Relaxed structures: amorphous SiO2/HfO2 with an oxide layer of 75% Gd and 25% La

Each slab has the added oxide between SiO2 below and HfO2 above. Learned potentials melted, quenched and relaxed it. DFT then relaxed only its middle, for up to 12 steps.

A slab (Gd6Hf24La2O108Si24), relaxed in r2SCAN:
164
Lattice="10.5 0 0 0 10.5 0 0 0 29" pbc="T T F"
O 10.41 6.859 5.044
O 7.79 6.24 5.054
O 4.939 6.402 5.105
O 6.233 4.165 5.279
O 9.533 4.225 5.384
O 2.525 7.428 5.428
O 0.733 9.463 5.415
O 2.498 0.951 5.594
Si 6.339 5.727 5.609
Si 9.263 5.832 5.636
O 10.414 1.648 5.7
O 7.831 2.153 5.676
O 5.089 1.95 5.838
Si 0.988 7.881 5.764
Si 1.001 0.464 6.042
Si 6.422 2.822 6.146
Si 9.294 2.764 6.11
Si 3.802 6.824 6.221
Si 3.625 1.691 6.505
O 2.949 3.075 6.992
O 6.349 5.993 7.215
O 4.55 7.909 7.186
O 3.467 5.588 7.254
O 9.305 6.053 7.261
O 0.857 7.606 7.367
O 0.977 0.293 7.647
O 1.061 4.887 7.603
O 3.947 0.714 7.739
O 9.174 3.035 7.733
O 6.599 3.22 7.733
O 7.126 8.416 7.69
Si 2.572 4.368 7.866
Si 5.906 7.375 7.921
Si 0.24 6.236 7.996
O 9.079 9.995 8.379
O 6.504 0.295 8.484
Si 7.905 3.385 8.71
Si 7.565 9.588 8.709
Si 0.056 10.439 8.912
Si 5.003 0.765 8.951
O 2.996 4.073 9.406
O 7.835 4.856 9.406
O 4.981 2.288 9.473
O 5.552 7.332 9.493
O 0.289 6.258 9.629
O 0.82 9.309 9.774
O 10.352 1.183 9.927
O 7.828 2.357 9.96
O 4.457 10.315 10.127
Si 4.277 3.522 10.229
O 7.404 9.034 10.255
O 5.351 4.748 10.395
Si 6.901 5.091 10.706
Si 6.311 7.946 10.789
Si 0.5 6.135 11.296
O 7.085 6.593 11.334
Si 1.079 9.1 11.364
Si 10.483 1.303 11.54
Si 7.667 2.451 11.57
Si 4.147 9.807 11.629
O 4.016 2.963 11.722
O 2.658 9.201 11.712
O 0.505 7.696 11.804
O 5.273 8.611 11.841
O 7.383 4.051 11.886
O 1.091 2.303 11.993
O 1.783 5.396 11.962
O 9.739 5.4 12.002
O 6.396 1.653 12.12
O 0.213 10.276 12.143
O 9.017 1.789 12.201
O 4.272 0.482 12.733
Si 4.902 2.004 12.776
Gd 0.518 3.89 13.319
Gd 8.103 5.941 13.6
La 3.99 5.075 13.716
O 5.98 6.358 13.807
O 5.008 2.899 14.063
O 8.957 7.856 14.244
O 8.871 4.006 14.391
O 2.25 3.912 14.605
La 9.099 10.336 14.65
O 0 1.879 15.149
Gd 5.866 7.432 15.711
O 4.044 6.176 15.761
Hf 9.106 2.992 16.037
Gd 1.979 2.438 16.149
O 7.58 6.038 16.198
O 7.527 9.115 16.215
O 10.472 9.636 16.283
O 8.05 1.208 16.362
Gd 9.288 7.61 16.369
O 3.477 0.841 16.512
O 0.165 4.104 16.649
Gd 3.832 5.51 17.831
O 5.741 6.866 17.883
Hf 7.549 10.354 17.92
O 8.514 3.646 17.956
O 2.282 3.769 18.05
O 1.754 6.43 17.984
O 5.661 4.108 18.058
O 2.151 9.052 18.114
O 5.533 9.625 18.079
Hf 7.248 5.418 18.164
O 9.253 6.179 18.184
O 9.053 8.863 18.249
Hf 0.344 10.066 18.226
Hf 3.632 10.446 18.186
Hf 0.447 5.031 18.393
O 1.614 1.133 18.486
O 9.384 0.9 18.706
O 6.964 1.523 19.15
O 4.028 1.541 19.377
Hf 8.739 2.552 19.601
Hf 5.547 2.888 19.63
Hf 5.574 8.064 19.597
Hf 2.288 2.633 19.665
O 3.863 6.79 19.67
Hf 2.089 7.695 19.666
O 7.296 6.663 19.789
Hf 9.111 7.579 19.803
O 0.272 3.553 19.897
O 0.368 6.497 20.078
O 0.344 9.128 20.078
O 7.293 9.228 20.074
O 3.825 9.257 20.127
O 3.805 3.94 20.172
O 7.289 3.957 20.158
O 2.057 2.776 21.756
O 5.555 2.775 21.755
O 9.056 2.776 21.757
O 2.054 8.026 21.757
O 5.556 8.026 21.759
O 9.056 8.026 21.759
O 2.059 5.301 21.949
O 9.056 0.05 21.956
O 2.057 0.051 21.951
O 5.559 0.05 21.951
O 5.556 5.301 21.952
O 9.057 5.299 21.955
Hf 0.308 4.187 22.24
Hf 3.807 4.186 22.24
Hf 7.305 4.187 22.24
Hf 0.307 9.436 22.243
Hf 3.807 9.438 22.241
Hf 7.306 9.437 22.245
Hf 2.058 1.523 23.339
Hf 5.557 1.521 23.339
Hf 9.056 1.522 23.34
Hf 2.058 6.771 23.339
Hf 5.556 6.771 23.341
Hf 9.058 6.771 23.341
O 0.307 2.813 23.71
O 3.806 2.815 23.712
O 7.303 2.814 23.711
O 0.307 8.061 23.713
O 3.803 8.065 23.711
O 7.306 8.064 23.716
O 0.307 0.374 23.766
O 3.808 0.375 23.765
O 7.306 0.374 23.77
O 0.31 5.622 23.765
O 3.807 5.624 23.768
O 7.305 5.625 23.765

A slab (Gd6Hf24La2O108Si24), relaxed in r2SCAN:
164
Lattice="10.5 0 0 0 10.5 0 0 0 29" pbc="T T F"
O 7.074 5.351 5.194
O 8.519 3.264 5.265
O 4.987 6.878 5.354
O 9.658 9.838 5.386
O 0.181 1.954 5.534
O 0.359 4.674 5.546
O 5.812 2.971 5.632
O 2.232 6.563 5.624
O 10.15 7.222 5.557
O 7.643 7.976 5.635
O 3.707 4.437 5.669
Si 6.57 6.749 5.845
Si 7.146 3.866 5.863
Si 9.993 3.36 5.957
Si 3.713 6.039 6.017
Si 0.732 6.16 6.126
Si 9.18 8.419 6.061
Si 0.029 0.477 6.185
O 3.584 1.677 6.277
Si 4.358 3.107 6.366
O 1.559 10.446 6.394
Si 2.772 0.63 7.236
O 6.54 6.491 7.433
O 7.267 3.893 7.487
O 9.779 0.637 7.63
O 9.819 3.483 7.568
O 3.912 6.239 7.621
O 9.44 8.628 7.681
O 0.684 6.24 7.756
O 3.672 9.899 7.837
O 4.418 3.445 7.936
Si 8.556 4.02 8.442
Si 5.299 6.483 8.445
O 2.139 1.494 8.464
Si 9.726 9.904 8.706
O 8.817 5.601 8.765
O 5.242 8.001 9.049
Si 10.293 6.178 9.133
Si 4.236 9.259 9.231
Si 4.468 3.887 9.476
O 5.43 5.24 9.507
O 0.59 10.178 9.605
O 8.448 10.053 9.68
Si 1.412 1.085 9.831
O 8.439 3.144 9.792
O 10.136 7.615 9.915
O 3.056 4.367 10.14
O 2.981 8.673 10.079
O 4.872 10.465 10.098
O 0.406 2.252 10.269
O 4.889 2.551 10.307
O 0.322 5.239 10.362
Si 9.459 2.577 10.91
O 2.606 1.022 10.958
Si 4.313 1.192 11.01
Si 8.365 10.253 11.297
Si 10.256 7.871 11.525
Si 2.832 8.024 11.537
O 8.951 1.246 11.631
O 3.432 6.543 11.574
Si 3.077 4.953 11.672
O 1.285 8.092 11.943
O 9.428 9.167 11.934
Si 0.065 5.072 12.019
O 6.994 10.114 12.034
O 9.685 3.689 12.087
O 9.821 6.517 12.377
O 1.623 4.882 12.458
O 4.551 1.163 12.589
O 4.043 4.149 12.605
O 3.551 8.919 12.69
La 2.185 0.719 13.665
O 7.388 3.28 13.676
Gd 5.294 2.873 13.97
O 5.695 8.194 14.119
Si 4.135 8.53 14.17
Gd 6.864 10.114 14.18
O 0.226 1.741 14.334
O 10.301 4.752 14.33
Hf 9.15 3.079 14.468
O 1.174 9.343 14.758
O 3.437 7.25 14.895
O 8.512 8.806 14.878
O 8.266 1.128 15.122
La 2.241 4.47 15.149
O 3.076 2.116 15.195
O 4.523 4.524 15.2
Gd 5.728 6.199 15.248
Gd 9.582 6.809 15.247
O 3.774 9.747 15.182
O 5.81 1.292 15.532
O 7.809 5.57 15.492
Gd 9.908 10.296 15.679
O 1.162 6.542 16.006
Hf 2.14 8.345 16.173
O 8.77 3.223 16.51
Gd 4.035 1.026 16.918
Hf 7.38 1.646 16.895
O 10.391 8.57 17.17
O 6.279 3.347 17.432
Hf 7.88 4.841 17.36
O 6.138 6.071 17.352
O 2.088 4.484 17.545
O 9.067 0.491 17.637
O 9.513 5.957 17.595
O 2.575 9.837 17.597
O 6.095 0.242 17.773
O 2.643 7.31 17.923
Hf 0.949 6.17 18.145
O 4.077 2.475 18.819
O 0.775 2.425 18.986
O 7.408 7.97 19.031
Hf 9.602 8.833 19.015
O 7.766 2.347 19.121
Hf 2.336 3.534 19.247
Hf 5.916 6.487 19.228
O 4.68 8.023 19.209
Hf 9.591 1.48 19.303
Hf 2.725 8.798 19.278
Hf 6.121 9.577 19.317
Hf 5.896 3.217 19.394
O 7.303 4.948 19.507
O 0.743 7.807 19.506
O 4.539 4.926 19.734
O 0.334 10.317 19.689
O 1.034 5.036 19.795
O 4.211 10.274 19.815
O 7.993 10.279 19.841
O 2.524 1.319 21.372
O 6.029 1.315 21.371
O 9.527 1.318 21.375
O 2.524 6.569 21.373
O 6.029 6.566 21.369
O 9.53 6.567 21.369
O 2.527 4.04 21.568
O 6.027 4.038 21.561
O 9.528 4.038 21.57
O 2.526 9.291 21.57
O 6.028 9.287 21.564
O 9.526 9.29 21.565
Hf 0.778 5.155 21.857
Hf 4.277 5.154 21.853
Hf 7.778 5.153 21.851
Hf 0.775 10.405 21.857
Hf 4.278 10.403 21.854
Hf 7.777 10.405 21.855
Hf 2.527 2.567 22.957
Hf 6.027 2.568 22.954
Hf 9.527 2.567 22.961
Hf 2.526 7.818 22.958
Hf 6.028 7.816 22.954
Hf 9.526 7.816 22.955
O 0.777 1.273 23.332
O 4.277 1.271 23.326
O 7.777 1.272 23.331
O 0.775 6.522 23.331
O 4.279 6.52 23.327
O 7.778 6.522 23.324
O 0.777 3.715 23.384
O 4.278 3.713 23.38
O 7.773 3.715 23.381
O 0.774 8.965 23.382
O 4.278 8.962 23.381
O 7.776 8.964 23.382

A slab (Gd6Hf24La2O108Si24), relaxed in r2SCAN:
164
Lattice="10.5 0 0 0 10.5 0 0 0 29" pbc="T T F"
O 1.726 0.815 5.147
O 8.563 4.352 5.2
O 4.494 1.259 5.345
O 8.873 7.211 5.28
O 9.904 9.843 5.268
O 7.326 1.817 5.471
O 9.898 2.016 5.505
O 2.766 3.223 5.528
Si 0.227 0.651 5.809
Si 2.967 1.622 5.839
O 5.592 3.574 5.752
O 6.58 5.995 5.809
Si 8.563 2.838 5.886
Si 8.208 5.837 5.856
Si 5.797 2.002 6.013
O 1.761 5.754 6.032
Si 9.53 8.482 6.095
Si 2.728 4.519 6.481
Si 5.654 4.928 6.617
O 0.451 7.987 6.649
O 4.114 5.325 6.743
Si 1.43 6.865 7.184
O 8.553 8.902 7.309
O 0.432 0.506 7.424
O 2.876 1.287 7.433
O 8.64 5.703 7.427
O 8.455 3.114 7.5
O 5.712 1.647 7.584
O 2.737 7.598 7.814
O 2.188 3.916 7.897
O 6.353 4.644 8.064
Si 7.969 4.474 8.274
Si 1.719 0.686 8.408
O 0.811 6.047 8.436
O 6.681 10.021 8.727
Si 8.082 9.222 8.806
Si 5.871 0.9 9.018
O 2.297 9.807 8.972
Si 1.513 4.761 9.111
Si 2.896 8.36 9.209
O 7.847 7.729 9.443
O 1.441 1.619 9.659
O 4.425 7.952 9.67
O 8.105 4.98 9.809
O 9.13 9.951 9.803
O 4.589 0.375 9.891
O 0.355 3.961 9.866
O 6.627 1.939 10.017
O 2.625 5.236 10.23
Si 7.866 6.473 10.431
O 1.985 7.772 10.419
Si 0.535 2.546 10.645
O 9.565 1.873 10.666
Si 5.091 7.633 11.115
Si 9.183 0.379 11.15
O 6.375 6.612 11.19
Si 2.427 6.473 11.255
O 9.041 6.562 11.531
Si 4.506 10.488 11.508
Si 6.722 1.77 11.661
O 5.377 9.07 11.776
O 7.724 0.472 11.858
O 3.884 6.829 12.024
O 1.22 2.656 12.068
O 3.042 10.264 12.063
O 5.299 1.207 12.238
O 1.275 6.225 12.339
O 10.148 10.378 12.341
O 7.175 3.094 12.388
Si 10.205 6.574 12.667
Gd 1.573 0.883 13.227
O 10.121 7.953 13.413
O 9.778 5.257 13.557
La 7.267 4.764 13.866
Hf 9.287 9.614 14.253
Gd 3.989 7.168 14.603
O 10.477 0.435 14.949
O 7.58 10.215 15.013
O 2.636 0.689 15.149
Si 10.274 4.819 15.065
O 6.023 6.448 15.091
O 5.014 8.947 15.083
O 0.919 3.678 15.185
O 6.332 3.456 15.368
O 8.873 4.512 15.789
O 3.598 5.406 15.828
O 0.573 6.08 15.761
O 9.306 8.312 15.851
Hf 3.888 10.152 16.225
Gd 7.056 1.592 16.253
Gd 6.917 8.361 16.308
O 2.628 8.345 16.484
Hf 1.971 4.675 16.722
O 5.088 1.136 16.874
La 0.954 1.279 16.863
Gd 5.475 4.861 16.87
Hf 0.442 7.862 16.958
O 2.774 2.95 17.259
O 7.117 6.406 17.806
O 5.176 9.021 17.759
O 2.827 0.145 17.889
O 0.431 3.844 17.857
O 0.036 9.594 17.946
O 7.678 2.913 17.991
O 1.988 6.387 17.957
O 7.663 10.116 18.031
Gd 8.844 4.878 18.157
O 10.03 6.897 18.416
Hf 3.525 7.848 18.529
Hf 3.78 1.816 18.573
O 5.062 3.453 18.647
O 4.63 6.216 18.593
O 10.174 1.463 19.118
Hf 9.22 10.267 19.297
Hf 6.138 9.832 19.566
O 5.261 1.107 19.74
Hf 6.598 2.795 19.656
Hf 6.283 6.661 19.66
Hf 0.778 3.095 19.76
Hf 0.958 6.223 19.752
O 2.369 1.785 19.985
O 7.236 4.774 20.046
O 2.2 7.931 20.031
O 2.174 4.661 20.119
O 10.05 4.713 20.082
O 4.967 8.249 20.062
O 7.613 8.355 20.078
O 7.721 1.014 20.179
O 1.068 2.968 21.767
O 6.317 2.968 21.773
O 1.066 6.469 21.768
O 6.315 6.47 21.773
O 1.065 9.967 21.768
O 6.314 9.969 21.774
O 3.596 2.969 21.967
O 8.845 2.969 21.971
O 3.594 6.468 21.967
O 8.843 6.471 21.971
O 3.593 9.969 21.968
O 8.842 9.97 21.971
Hf 2.482 1.219 22.251
Hf 7.731 1.22 22.259
Hf 2.483 4.717 22.252
Hf 7.733 4.719 22.257
Hf 2.481 8.218 22.252
Hf 7.729 8.22 22.261
Hf 5.068 2.967 23.357
Hf 10.32 2.968 23.355
Hf 5.066 6.467 23.358
Hf 10.319 6.469 23.355
Hf 5.065 9.968 23.358
Hf 10.318 9.968 23.355
O 1.113 1.219 23.723
O 6.362 1.218 23.73
O 1.114 4.716 23.723
O 6.363 4.718 23.728
O 1.113 8.219 23.726
O 6.361 8.218 23.733
O 3.921 1.219 23.78
O 9.173 1.22 23.784
O 3.922 4.718 23.782
O 9.175 4.721 23.783
O 3.921 8.218 23.779
O 9.174 8.221 23.784

A slab (Gd6Hf24La2O108Si24), relaxed in r2SCAN:
164
Lattice="10.5 0 0 0 10.5 0 0 0 29" pbc="T T F"
O 9.453 1.031 5.178
O 2.692 1.472 5.191
O 0.976 9.902 5.17
O 3.265 4.152 5.413
O 4.354 6.725 5.436
O 9.105 8.671 5.377
O 3.424 9.337 5.363
O 8.498 3.562 5.56
Si 9.963 10.041 5.69
O 0.69 3.065 5.808
O 5.934 4.643 5.848
Si 2.359 10.477 5.785
Si 2.338 2.895 5.941
O 8.193 6.123 5.904
Si 9.647 2.476 5.973
Si 4.397 5.188 6.051
Si 4.208 8.184 6.183
Si 7.524 4.675 6.288
Si 8.807 7.499 6.51
O 5.645 8.907 6.462
O 9.979 10.101 7.312
O 2.252 0.192 7.417
O 10.143 7.243 7.373
O 9.347 2.107 7.536
O 2.799 2.696 7.497
O 3.351 7.867 7.536
O 3.961 5.355 7.62
O 7.769 8.031 7.617
Si 6.704 9.219 7.647
O 7.481 0.161 7.664
O 7.533 4.379 7.875
Si 9.003 0.622 8.093
Si 2.952 1.328 8.362
Si 3.072 6.487 8.372
O 1.5 6.109 8.505
O 4.458 0.77 8.626
Si 0.12 6.817 8.849
O 5.795 9.111 9.018
Si 6.956 4.545 9.38
O 6.198 5.971 9.461
O 9.854 5.614 9.614
O 9.062 0.717 9.69
O 2.155 1.251 9.781
O 5.947 3.341 9.765
Si 5.164 10.395 9.783
O 3.686 6.718 9.852
O 0.098 8.074 9.896
O 6.48 0.586 10.445
Si 5.062 6.303 10.594
Si 7.969 0.085 10.708
O 7.974 4.508 10.727
O 8.206 8.99 10.678
O 4.075 10.346 10.989
O 3.832 2.508 11.12
Si 9.34 5.357 11.137
Si 2.988 1.117 11.195
Si 5.158 3.382 11.223
Si 9.604 8.311 11.168
O 4.779 4.946 11.439
O 5.683 7.407 11.572
O 9.216 6.861 11.785
O 8.347 0.649 12.174
O 10.021 4.477 12.298
O 10.238 9.338 12.273
O 6.035 2.818 12.432
O 2.308 0.976 12.601
Gd 8.143 2.959 12.934
Si 5.597 7.55 13.194
Si 9.482 10.476 13.193
O 4.107 7.195 13.639
O 6.103 9.03 13.637
O 10.164 1.352 13.714
O 6.737 6.59 13.969
La 5.287 0.747 14.092
O 7.307 1.746 14.513
Gd 0.327 4.877 14.497
O 8.838 9.809 14.492
O 8.383 4.303 14.703
Gd 1.845 1.103 14.776
O 2.549 4.721 14.805
O 3.248 9.948 14.975
O 3.669 2.329 15.28
La 3.057 7.81 15.442
O 0.735 6.814 15.492
Gd 7.402 8.5 15.466
Hf 6.993 5.407 15.559
Si 3.613 3.906 15.696
Gd 8.979 1.339 15.802
O 5.251 4.295 15.769
O 0.175 3.106 15.897
O 0.429 0.059 16.107
O 6.16 10.24 16.094
O 8.576 6.563 16.309
O 5.598 7.081 16.27
O 3.244 4.054 17.328
Hf 10.369 6.992 17.26
O 9.568 8.832 17.65
O 7.133 1.606 17.796
O 1.603 8.404 17.783
O 9.735 1.498 17.936
O 1.746 1.586 17.875
Hf 0.463 3.197 17.858
O 0.888 5.221 17.916
O 6.768 5.21 17.857
O 7.067 8.606 17.93
Gd 5.471 3.285 18.034
Hf 0.505 10.298 18.035
Hf 5.899 10.387 18.005
Hf 5.692 7.1 18.211
O 4.495 1.226 18.387
O 4.539 8.889 18.507
O 3.894 6.498 18.82
O 9.299 3.612 19.009
O 9.287 6.731 19.142
Hf 2.605 5.012 19.232
Hf 8.324 1.639 19.405
Hf 8.082 5.126 19.441
Hf 2.793 8.335 19.377
Hf 8.443 8.644 19.408
Hf 2.942 1.761 19.452
O 4.002 3.499 19.664
O 9.551 10.321 19.685
O 1.478 3.289 19.812
O 1.956 10.258 19.754
O 6.968 10.38 19.834
O 6.936 3.309 19.895
O 6.833 6.853 19.924
O 1.673 6.762 19.965
O 2.816 1.568 21.515
O 8.066 1.567 21.517
O 2.815 5.061 21.513
O 8.065 5.064 21.518
O 2.814 8.567 21.511
O 8.063 8.565 21.516
O 0.288 1.57 21.712
O 5.537 1.563 21.705
O 0.286 5.066 21.709
O 5.537 5.059 21.71
O 0.286 8.567 21.711
O 5.536 8.561 21.707
Hf 1.405 3.318 22
Hf 6.655 3.312 21.998
Hf 1.4 6.815 21.995
Hf 6.651 6.811 21.999
Hf 1.402 10.318 21.997
Hf 6.653 10.313 21.998
Hf 4.07 1.561 23.099
Hf 9.318 1.567 23.102
Hf 4.066 5.059 23.099
Hf 9.318 5.064 23.102
Hf 4.064 8.561 23.096
Hf 9.315 8.565 23.101
O 2.774 3.316 23.475
O 5.216 3.308 23.524
O 8.024 3.315 23.475
O 10.466 3.318 23.528
O 2.77 6.816 23.466
O 5.211 6.81 23.523
O 8.02 6.818 23.474
O 10.462 6.814 23.524
O 2.772 10.313 23.47
O 5.214 10.312 23.52
O 8.021 10.315 23.473
O 10.463 10.317 23.523

A slab (Gd6Hf24La2O108Si24), relaxed in r2SCAN:
164
Lattice="10.5 0 0 0 10.5 0 0 0 29" pbc="T T F"
O 9.097 1.572 5.196
O 8.231 4.339 5.285
O 7.171 6.848 5.286
O 8.261 9.441 5.342
O 0.413 10.182 5.585
Si 9.341 0.075 5.847
O 3.192 10.084 5.937
Si 8.939 3.014 5.988
O 5.529 4.785 5.957
Si 7.1 5.345 5.966
Si 7.196 8.347 5.974
O 5.653 8.899 5.992
O 5.599 0.946 6.17
O 2.897 3.779 6.409
O 10.487 3.394 6.499
Si 4.717 10.113 6.557
Si 1.708 10.411 6.569
O 1.726 1.472 7.008
O 7.702 2.66 7.012
Si 4.393 4.19 7.015
Si 1.526 3.075 7.073
Si 6.295 1.896 7.309
O 9.164 0.213 7.465
O 7.541 5.536 7.526
O 7.702 8.119 7.503
O 5.116 2.912 7.711
O 1.435 9.415 7.825
O 4.138 5.215 8.248
O 4.487 10.1 8.166
O 6.744 0.899 8.5
Si 7.386 6.855 8.47
O 1.603 3.578 8.606
Si 8.28 0.438 8.785
O 5.848 6.997 8.969
O 1.416 7.123 9.253
Si 1.644 8.755 9.273
Si 4.875 5.845 9.517
O 9.107 1.51 9.651
O 8.443 6.781 9.673
Si 4.23 9.996 9.728
O 3.167 8.788 9.81
O 8.03 9.72 9.847
O 3.432 0.82 10.149
Si 1.014 3.631 10.116
O 9.915 3.775 10.144
O 5.72 4.793 10.333
Si 2.113 6.425 10.537
O 0.772 9.345 10.524
O 3.756 6.357 10.591
O 5.483 9.69 10.636
Si 8.857 2.666 10.78
O 7.246 2.897 10.775
O 1.633 4.947 10.808
O 1.682 2.447 11.055
Si 7.015 9.525 11.118
Si 8.421 6.942 11.307
Si 3.173 1.768 11.425
O 4.478 2.756 11.422
Si 5.914 3.578 11.371
O 7.21 8.002 11.605
O 1.822 7.281 11.893
O 9.729 7.764 11.879
Si 0.662 8.466 11.935
O 8.329 5.57 12.045
O 7.206 0.086 12.312
O 9.35 2.384 12.257
O 2.913 1.073 12.838
O 5.986 4.085 12.881
Gd 0.394 1.169 13.091
Gd 4.047 6.333 13.136
O 0.933 9.355 13.236
O 6.028 6.693 13.718
Si 7.573 0.267 13.923
O 3.962 8.316 13.998
O 9.184 0.112 14.061
Gd 7.701 5.249 14.121
O 6.884 1.591 14.544
Gd 4.947 2.937 14.531
O 3.507 4.693 14.54
O 7.107 9.401 14.726
O 9.552 6.288 14.85
Gd 2.734 9.993 14.848
O 1.219 1.334 15.045
Hf 5.673 8.04 15.192
La 9.519 8.517 15.357
O 9.545 3.524 15.452
O 6.404 4.125 15.741
O 3.981 1.313 15.759
O 1.407 6.54 16.122
O 4.58 6.572 16.094
O 7.22 6.874 16.061
Hf 10.324 5.306 16.412
Hf 2.991 5.391 16.421
O 1.198 9.161 16.355
O 4.539 9.419 16.374
Hf 0.464 2.255 16.567
O 1.51 3.995 16.616
Gd 7.773 2.575 16.732
Si 4.727 0.445 16.899
O 9.355 1.008 17.014
O 6.256 0.878 17.239
Hf 6.095 5.637 17.207
O 4.361 4.333 17.606
O 9.9 7.171 17.552
O 9.75 3.809 17.838
Hf 1.27 8.048 17.956
O 1.098 1.01 18.138
O 2.795 6.693 18.226
O 4.128 0.643 18.399
O 7.365 4.733 18.45
O 5.912 7.307 18.392
Hf 9.538 0.601 18.985
O 7.865 1.973 19.058
O 7.896 9.87 19.072
O 2.656 9.047 19.156
Hf 6.293 0.577 19.332
La 8.269 7.531 19.38
Hf 4.233 7.627 19.39
Hf 2.399 0.602 19.511
Hf 4.106 3.788 19.518
Hf 8.875 3.892 19.593
O 10.472 9.302 19.582
O 2.679 2.539 19.736
O 5.395 2.376 19.947
O 10.165 2.271 19.998
O 4.629 5.72 20.02
O 9.67 5.7 19.982
O 5.285 9.343 19.979
O 1.437 0.522 21.529
O 6.689 0.529 21.536
O 1.44 4.025 21.53
O 6.69 4.019 21.535
O 1.439 7.523 21.534
O 6.689 7.524 21.535
O 4.162 0.525 21.725
O 9.41 0.523 21.724
O 4.162 4.023 21.728
O 9.412 4.025 21.727
O 4.163 7.523 21.729
O 9.41 7.524 21.728
Hf 0.026 2.274 22.011
Hf 5.279 2.274 22.021
Hf 0.027 5.775 22.016
Hf 5.276 5.773 22.018
Hf 0.027 9.274 22.015
Hf 5.276 9.275 22.016
Hf 2.69 0.522 23.114
Hf 7.942 0.523 23.119
Hf 2.69 4.021 23.117
Hf 7.942 4.022 23.12
Hf 2.691 7.522 23.118
Hf 7.941 7.523 23.119
O 1.396 2.274 23.484
O 3.837 2.271 23.543
O 6.647 2.277 23.498
O 9.09 2.272 23.54
O 1.396 5.774 23.491
O 3.837 5.772 23.543
O 6.647 5.775 23.491
O 9.088 5.773 23.542
O 1.396 9.278 23.489
O 3.837 9.273 23.54
O 6.646 9.277 23.489
O 9.088 9.274 23.542

A slab (Gd6Hf24La2O108Si24), relaxed in r2SCAN:
164
Lattice="10.5 0 0 0 10.5 0 0 0 29" pbc="T T F"
O 8.393 4.509 5.016
O 8.244 7.063 5.005
O 7.973 9.884 5.09
O 0.347 5.81 5.227
O 7.394 2.097 5.358
O 5.726 4.216 5.49
O 3.001 4.612 5.519
Si 9.213 5.822 5.542
O 9.852 1.128 5.694
Si 7.237 3.66 5.794
Si 8.273 8.459 5.847
Si 8.248 0.815 5.866
O 0.649 3.451 5.937
Si 1.443 4.853 6.03
O 4.195 2.248 6.127
Si 4.308 3.884 6.214
O 9.821 8.393 6.284
Si 0.405 1.994 6.574
O 1.873 1.411 6.824
O 1.326 9.439 7.094
Si 3.43 1.327 7.214
O 9.158 5.789 7.169
O 7.431 8.527 7.262
O 3.8 10.243 7.319
O 7.784 0.582 7.42
O 7.485 3.846 7.407
O 1.698 5.361 7.561
Si 0.031 8.687 7.686
O 4.382 4.26 7.818
O 3.086 7.684 7.881
Si 2.68 9.255 7.941
O 10.147 2.132 7.969
Si 8.338 4.94 8.265
Si 7.905 9.722 8.301
Si 1.965 6.646 8.5
O 0.535 7.417 8.557
O 9.495 9.501 8.63
O 3.798 1.893 8.686
Si 4.505 3.294 9.121
O 9.463 4.201 9.225
Si 9.774 2.615 9.442
O 7.397 5.651 9.383
O 6.001 2.911 9.534
O 2.426 9.617 9.515
O 7.003 9.79 9.601
O 8.407 1.854 9.848
O 2.318 6.205 9.96
O 3.859 4.065 10.381
O 0.361 2.268 10.573
Si 7.104 2.431 10.603
O 4.666 9.996 10.858
Si 2.847 5.157 11.033
Si 7.52 5.378 11.021
Si 3.048 9.896 11.026
Si 6.257 10.137 11.027
O 7.566 3.764 11.414
O 2.401 0.834 11.491
O 6.535 1.194 11.465
O 8.856 6.069 11.564
O 6.184 5.954 11.712
O 1.725 4.368 11.806
La 9.598 8.466 11.752
Si 0.873 1.347 11.853
O 6.983 9.115 12.03
O 3.613 6.12 12.12
O 2.687 8.732 12.054
O 10.385 0.112 12.173
O 0.549 7.019 12.758
Si 5.077 5.969 12.896
Gd 10.332 4.953 12.982
O 0.954 2.261 13.212
Hf 2.255 7.509 13.621
Gd 2.946 3.47 13.713
O 5.221 7.351 13.737
O 4.885 4.661 13.78
O 8.736 8.254 13.826
Hf 6.749 8.663 14.045
O 1.634 5.2 14.349
O 6.349 10.395 14.615
O 8.898 5.415 14.693
O 1.579 8.981 14.657
O 4.045 1.843 14.772
O 8.645 2.637 14.875
La 0.003 0.89 15.083
O 3.206 6.89 15.44
Gd 6.303 1.846 15.628
Si 8.396 4.108 15.597
Hf 9.129 7.496 15.663
O 7.133 7.568 15.789
O 6.803 4.203 15.925
O 2.39 3.297 15.957
O 9.398 9.526 16.011
Si 3.263 1.897 16.231
Hf 2.03 5.428 16.346
O 0.291 6.574 16.337
O 2.106 0.754 16.439
Gd 5.362 6.229 16.444
Gd 2.795 8.986 16.568
O 9.414 4.137 16.878
O 4.539 1.569 17.203
O 7.214 0.764 17.351
O 3.728 4.958 17.443
O 10.152 1.144 17.453
O 4.579 8.179 17.688
Hf 8.756 10.133 17.834
O 2.121 7.274 17.87
O 9.092 7.868 17.895
O 1.112 4.831 18.343
O 6.595 5.941 18.341
Hf 0.285 6.729 18.488
O 7.641 3.165 18.742
O 2.223 9.733 18.725
Hf 1.107 0.925 18.831
Hf 9.511 3.79 18.797
O 2.357 2.432 18.878
Gd 5.621 0.627 18.998
O 7.265 9.382 19.128
Hf 3.052 4.254 19.222
Hf 7.588 7.439 19.279
Hf 3.411 8.035 19.401
O 9.161 5.719 19.515
O 9.99 10.115 19.54
O 4.88 3.106 19.633
Hf 6.491 4.399 19.65
O 4.091 6.112 19.846
O 10.344 2.397 19.934
O 4.643 9.478 20.166
O 0.969 6.932 20.267
O 6.499 6.76 20.873
O 8.681 7.963 21.012
O 8.031 3.93 21.172
O 3.027 4.372 21.382
O 3.044 0.992 21.542
O 5.658 0.99 21.491
O 8.365 1.095 21.519
O 5.555 4.437 21.5
O 3.094 7.842 21.506
Hf 9.452 9.902 21.456
O 0.273 4.465 21.725
Hf 10.103 6.461 21.707
Hf 4.534 2.719 21.877
Hf 4.64 6.252 21.907
O 0.345 0.806 22.049
Hf 9.702 2.663 21.984
Hf 4.441 9.931 22.22
O 0.366 8.409 22.255
Hf 7.216 7.673 22.579
O 5.24 8.2 22.709
Hf 7.127 4.365 22.903
O 8.519 6.098 22.915
Hf 1.821 4.467 23.027
O 7.955 9.573 23.018
Hf 6.995 1.052 23.056
Hf 1.92 1.188 23.188
Hf 2.061 7.814 23.164
O 3.167 2.789 23.418
O 5.888 2.804 23.386
O 6.089 6.039 23.405
O 3.246 6.08 23.426
O 8.363 2.722 23.537
O 0.791 6.223 23.468
O 0.69 2.797 23.59
O 2.622 9.769 23.613
O 5.378 0.109 23.795
